Relaxed crystal structures

CuFeHf2O6 (P-31m), relaxed in r2SCAN+U:
{"group": "P-31m", "cell": {"a": 5.449, "c": 4.984}, "sites": [["Cu", "1a", 0, 0, 0], ["Fe", "1b", 0, 0, 0.5], ["Hf", "2d", "1/3", "2/3", 0.5], ["O", "6k", 0.3284, 0, 0.2945]]}

CuFeHf2O6 (R3), relaxed in r2SCAN+U:
{"group": "R3", "cell": {"a": 5.28, "c": 14.505}, "sites": [["Cu", "3a", 0, 0, 0.275], ["Fe", "3a", 0, 0, 0.8254], ["Hf", "3a", 0, 0, 0.0304], ["Hf", "3a", 0, 0, 0.523], ["O", "9b", 0.0085, 0.3389, 0.1029], ["O", "9b", 0.6394, 0.9426, 0.5944]]}

CuFeHf2O6 (P-1), relaxed in r2SCAN+U:
{"group": "P-1", "cell": {"a": 5.943, "b": 5.266, "c": 30.768, "alpha": 90.18, "beta": 90.44, "gamma": 90.08}, "sites": [["Hf", "2i", 0.1692, 0.2493, -0.0002], ["Hf", "2i", 0.671, 0.2529, 0.0774], ["Hf", "2i", 0.3332, 0.7504, 0.0779], ["Hf", "2i", 0.1716, 0.2485, 0.1549], ["Hf", "2i", 0.8363, 0.7556, 0.1557], ["Hf", "2i", 0.6653, 0.2608, 0.2286], ["Hf", "2i", 0.3354, 0.7476, 0.2368], ["Hf", "2i", 0.1386, 0.246, 0.3098], ["Fe", "2i", 0.8496, 0.7455, 0.3114], ["Fe", "2i", 0.6226, 0.2214, 0.3271], ["Fe", "2i", 0.1244, 0.2487, 0.4999], ["Fe", "2i", 0.6282, 0.2489, 0.5], ["Cu", "2i", 0.3722, 0.4198, 0.4082], ["Cu", "2i", 0.6228, 0.8926, 0.4072], ["Cu", "2i", 0.1074, 0.9111, 0.4047], ["Cu", "2i", 0.8794, 0.4325, 0.4064], ["O", "2i", 0.3888, 0.4188, 0.0425], ["O", "2i", 0.6138, 0.9191, 0.0425], ["O", "2i", 0.1138, 0.9188, 0.0352], ["O", "2i", 0.8888, 0.4188, 0.0351], ["O", "2i", 0.6164, 0.584, 0.1129], ["O", "2i", 0.3912, 0.0838, 0.1129], ["O", "2i", 0.8903, 0.0838, 0.12], ["O", "2i", 0.1161, 0.5846, 0.1203], ["O", "2i", 0.3847, 0.4225, 0.1979], ["O", "2i", 0.6129, 0.9156, 0.198], ["O", "2i", 0.1157, 0.9237, 0.1918], ["O", "2i", 0.8913, 0.421, 0.1893], ["O", "2i", 0.6086, 0.5659, 0.27], ["O", "2i", 0.3858, 0.0892, 0.2706], ["O", "2i", 0.8459, 0.0981, 0.2779], ["O", "2i", 0.1019, 0.5874, 0.2743], ["O", "2i", 0.3701, 0.3872, 0.3499], ["O", "2i", 0.6242, 0.8944, 0.3485], ["O", "2i", 0.0849, 0.9315, 0.3454], ["O", "2i", 0.8744, 0.4275, 0.3462], ["O", "2i", 0.3746, 0.4181, 0.467], ["O", "2i", 0.6226, 0.9156, 0.4665], ["O", "2i", 0.1226, 0.9165, 0.4649], ["O", "2i", 0.8753, 0.4174, 0.4658]]}

CuFeHf2O6 (Pca21), relaxed in r2SCAN+U:
{"group": "Pca2_1", "cell": {"a": 5.782, "b": 17.179, "c": 5.277}, "sites": [["Hf", "4a", 0.9222, 0.0706, 0.2517], ["Hf", "4a", 0.4206, 0.2123, 0.25], ["Fe", "4a", 0.9194, 0.3304, 0.2413], ["Cu", "4a", 0.2114, 0.4974, 0.2607], ["O", "4a", 0.6398, 0.0069, 0.4223], ["O", "4a", 0.8592, 0.1348, 0.5791], ["O", "4a", 0.3622, 0.1485, 0.5823], ["O", "4a", 0.6409, 0.2935, 0.4039], ["O", "4a", 0.147, 0.2748, 0.427], ["O", "4a", 0.9563, 0.4355, 0.2631]]}

CuFeHf2O6 (P21/c), relaxed in r2SCAN+U:
{"group": "P2_1/c", "cell": {"a": 18.153, "b": 5.231, "c": 5.347, "beta": 96.05}, "sites": [["Hf", "4e", 0.0767, 0.0428, 0.1938], ["Hf", "4e", 0.2001, 0.544, 0.2524], ["Fe", "4e", 0.336, 0.0627, 0.1279], ["Cu", "4e", 0.5016, 0.2167, 0.2541], ["O", "4e", 0.0198, 0.3336, 0.3418], ["O", "4e", 0.1229, 0.7578, 0.4508], ["O", "4e", 0.1539, 0.2597, -0.0058], ["O", "4e", 0.2545, 0.8348, 0.1087], ["O", "4e", 0.3011, 0.3497, 0.2903], ["O", "4e", 0.4297, 0.9708, 0.2483]]}

CuFeHf2O6 (P-1), relaxed in r2SCAN+U:
{"group": "P-1", "cell": {"a": 5.927, "b": 5.332, "c": 31.042, "alpha": 84.83, "beta": 90.31, "gamma": 90.21}, "sites": [["Hf", "2i", 0.1664, 0.2496, -0.0002], ["Hf", "2i", 0.6669, 0.2116, 0.0766], ["Hf", "2i", 0.3351, 0.7084, 0.077], ["Hf", "2i", 0.165, 0.1639, 0.1528], ["Hf", "2i", 0.8384, 0.6706, 0.1544], ["Hf", "2i", 0.6628, 0.137, 0.2281], ["Hf", "2i", 0.3427, 0.6145, 0.232], ["Hf", "2i", 0.1379, 0.8501, 0.3141], ["Fe", "2i", 0.8603, 0.3495, 0.3124], ["Fe", "2i", 0.6228, 0.8676, 0.3253], ["Fe", "2i", 0.1228, 0.7511, 0.5], ["Fe", "2i", 0.6252, 0.752, 0.4998], ["Cu", "2i", 0.1152, 0.1433, 0.4058], ["Cu", "2i", 0.6258, 0.1496, 0.4075], ["Cu", "2i", 0.3764, 0.624, 0.4096], ["Cu", "2i", 0.8734, 0.6126, 0.4069], ["O", "2i", 0.3872, 0.3967, 0.042], ["O", "2i", 0.6152, 0.8964, 0.0422], ["O", "2i", 0.1151, 0.9003, 0.0347], ["O", "2i", 0.887, 0.4005, 0.0347], ["O", "2i", 0.6155, 0.5221, 0.112], ["O", "2i", 0.3876, 0.0232, 0.1113], ["O", "2i", 0.8861, 0.019, 0.1188], ["O", "2i", 0.1159, 0.5193, 0.1189], ["O", "2i", 0.3763, 0.3037, 0.1973], ["O", "2i", 0.6146, 0.8139, 0.1958], ["O", "2i", 0.1182, 0.8215, 0.1885], ["O", "2i", 0.8887, 0.3206, 0.1881], ["O", "2i", 0.61, 0.4317, 0.265], ["O", "2i", 0.4093, 0.9202, 0.2711], ["O", "2i", 0.8627, 1.0169, 0.2789], ["O", "2i", 0.0993, 0.5435, 0.2756], ["O", "2i", 0.0978, 0.1559, 0.3465], ["O", "2i", 0.6334, 0.1718, 0.3491], ["O", "2i", 0.3779, 0.6861, 0.3519], ["O", "2i", 0.8696, 0.6499, 0.3465], ["O", "2i", 0.125, 0.1011, 0.4657], ["O", "2i", 0.6244, 0.0993, 0.4666], ["O", "2i", 0.3721, 0.596, 0.4679], ["O", "2i", 0.8741, 0.5997, 0.4661]]}

CuFeHf2O6 (Pc), relaxed in r2SCAN+U:
{"group": "Pc", "cell": {"a": 34.395, "b": 5.204, "c": 5.355, "beta": 91.89}, "sites": [["Hf", "2a", 0.0404, 0.789, 0.174], ["Hf", "2a", 0.1058, 0.2869, 0.2132], ["Hf", "2a", 0.9599, 0.7084, 0.8243], ["Hf", "2a", 0.8947, 0.2066, 0.7962], ["Hf", "2a", 0.3575, 0.789, 0.5651], ["Hf", "2a", 0.2921, 0.2869, 0.526], ["Hf", "2a", 0.438, 0.7084, 0.9148], ["Hf", "2a", 0.5031, 0.2068, 0.943], ["Fe", "2a", 0.8232, 0.688, 0.9561], ["Fe", "2a", 0.1791, 0.7573, 0.0939], ["Fe", "2a", 0.2187, 0.7573, 0.6453], ["Fe", "2a", 0.5746, 0.6881, 0.7838], ["Cu", "2a", 0.6625, 0.011, 0.8692], ["Cu", "2a", 0.663, 0.5222, 0.8704], ["Cu", "2a", 0.736, 0.2497, 0.1341], ["Cu", "2a", 0.7353, 0.2479, 0.6193], ["O", "2a", 0.0104, 0.0804, 0.3385], ["O", "2a", 0.9895, 0.4177, 0.6606], ["O", "2a", 0.0638, 0.5016, 0.4148], ["O", "2a", 0.9352, 0.9923, 0.5787], ["O", "2a", 0.0812, 0.0158, 0.9583], ["O", "2a", 0.919, 0.4916, 0.0417], ["O", "2a", 0.1294, 0.604, 0.0698], ["O", "2a", 0.8655, 0.9211, 0.9585], ["O", "2a", 0.1631, 0.1015, 0.2299], ["O", "2a", 0.8419, 0.4062, 0.7804], ["O", "2a", 0.7728, 0.7768, 0.8859], ["O", "2a", 0.1989, 0.4457, 0.8696], ["O", "2a", 0.3875, 0.0805, 0.4007], ["O", "2a", 0.4083, 0.4177, 0.0784], ["O", "2a", 0.3341, 0.5017, 0.3242], ["O", "2a", 0.4626, 0.9923, 0.1605], ["O", "2a", 0.3166, 0.0157, 0.7808], ["O", "2a", 0.4788, 0.4916, 0.6972], ["O", "2a", 0.2685, 0.6039, 0.6695], ["O", "2a", 0.5323, 0.9199, 0.7818], ["O", "2a", 0.2347, 0.1015, 0.5094], ["O", "2a", 0.556, 0.4042, 0.958], ["O", "2a", 0.6247, 0.7657, 0.8742], ["O", "2a", 0.6999, 0.2645, 0.871]]}

CuFeHf2O6 (P21/c), relaxed in r2SCAN+U:
{"group": "P2_1/c", "cell": {"a": 17.829, "b": 5.206, "c": 5.276, "beta": 96.69}, "sites": [["Hf", "4e", 0.0636, 0.5411, 0.2813], ["Hf", "4e", 0.2211, 0.0388, 0.1716], ["Fe", "4e", 0.3279, 0.5214, 0.222], ["Cu", "4e", 0.5005, 0.3232, 0.2476], ["O", "4e", 0.0148, 0.2582, 0.0176], ["O", "4e", 0.1221, 0.8369, 0.1398], ["O", "4e", 0.1626, 0.3391, 0.3121], ["O", "4e", 0.2723, 0.7552, 0.4416], ["O", "4e", 0.2976, 0.2542, 0.9647], ["O", "4e", 0.4293, 0.5707, 0.2772]]}

CuFeHf2O6 (P21/c), relaxed in r2SCAN+U:
{"group": "P2_1/c", "cell": {"a": 35.578, "b": 5.211, "c": 5.283, "beta": 86.99}, "sites": [["Hf", "4e", 0.0317, 0.542, 0.2452], ["Hf", "4e", 0.11, 0.0418, 0.0475], ["Hf", "4e", 0.1733, 0.5412, 0.0375], ["Hf", "4e", 0.2518, 0.0385, 0.8384], ["Fe", "4e", 0.3051, 0.5194, 0.8281], ["Fe", "4e", 0.4785, 0.008, 0.7576], ["Cu", "4e", 0.3918, 0.2956, 0.7955], ["Cu", "4e", 0.3918, 0.7955, 0.7961], ["O", "4e", 0.0074, 0.2583, 0.0102], ["O", "4e", 0.0607, 0.837, 0.0699], ["O", "4e", 0.081, 0.337, 0.2228], ["O", "4e", 0.1343, 0.7586, 0.2829], ["O", "4e", 0.1491, 0.2577, 0.8025], ["O", "4e", 0.2026, 0.8357, 0.8618], ["O", "4e", 0.2225, 0.3383, 0.0129], ["O", "4e", 0.2777, 0.7549, 0.0787], ["O", "4e", 0.2896, 0.2542, 0.5882], ["O", "4e", 0.356, 0.5468, 0.8186], ["O", "4e", 0.4277, 0.0439, 0.7737], ["O", "4e", 0.4978, 0.7501, 1.0008]]}

CuFeHf2O6 (Pc), relaxed in r2SCAN+U:
{"group": "Pc", "cell": {"a": 35.603, "b": 5.212, "c": 5.293, "beta": 95.25}, "sites": [["Hf", "2a", 0.032, 0.2921, 0.268], ["Hf", "2a", 0.1104, 0.792, 0.1464], ["Hf", "2a", 0.1739, 0.2913, 0.1978], ["Hf", "2a", 0.2525, 0.7883, 0.0751], ["Hf", "2a", 0.9686, 0.2079, 0.7162], ["Hf", "2a", 0.8901, 0.708, 0.8378], ["Hf", "2a", 0.8267, 0.2087, 0.7864], ["Hf", "2a", 0.7481, 0.7118, 0.9093], ["Fe", "2a", 0.306, 0.269, 0.1166], ["Fe", "2a", 0.4055, 0.2573, 0.183], ["Fe", "2a", 0.4485, 0.7555, 0.2095], ["Fe", "2a", 0.6947, 0.2314, 0.8677], ["Cu", "2a", 0.5366, 0.0147, 0.2645], ["Cu", "2a", 0.5361, 0.5251, 0.2643], ["Cu", "2a", 0.6077, 0.2483, 0.5657], ["Cu", "2a", 0.6077, 0.2484, 0.0525], ["O", "2a", 0.0077, 0.0082, 0.0099], ["O", "2a", 0.0611, 0.5859, 0.1198], ["O", "2a", 0.0813, 0.086, 0.2945], ["O", "2a", 0.1348, 0.5086, 0.4051], ["O", "2a", 0.1496, 0.0076, 0.9397], ["O", "2a", 0.2032, 0.5846, 0.0495], ["O", "2a", 0.2231, 0.0874, 0.2219], ["O", "2a", 0.2785, 0.5047, 0.3404], ["O", "2a", 0.2903, 0.0044, 0.8618], ["O", "2a", 0.9929, 0.4918, 0.9744], ["O", "2a", 0.9394, 0.9141, 0.8644], ["O", "2a", 0.9193, 0.4141, 0.6897], ["O", "2a", 0.8658, 0.9914, 0.5792], ["O", "2a", 0.851, 0.4924, 0.0445], ["O", "2a", 0.7973, 0.9157, 0.935], ["O", "2a", 0.7775, 0.413, 0.762], ["O", "2a", 0.722, 0.9952, 0.644], ["O", "2a", 0.7103, 0.4959, 0.1228], ["O", "2a", 0.6437, 0.2062, 0.8313], ["O", "2a", 0.3558, 0.2987, 0.1526], ["O", "2a", 0.4253, 0, 0.4452], ["O", "2a", 0.4289, 0.5, 0.4475], ["O", "2a", 0.4997, 0.7707, 0.241], ["O", "2a", 0.5725, 0.2715, 0.2873]]}
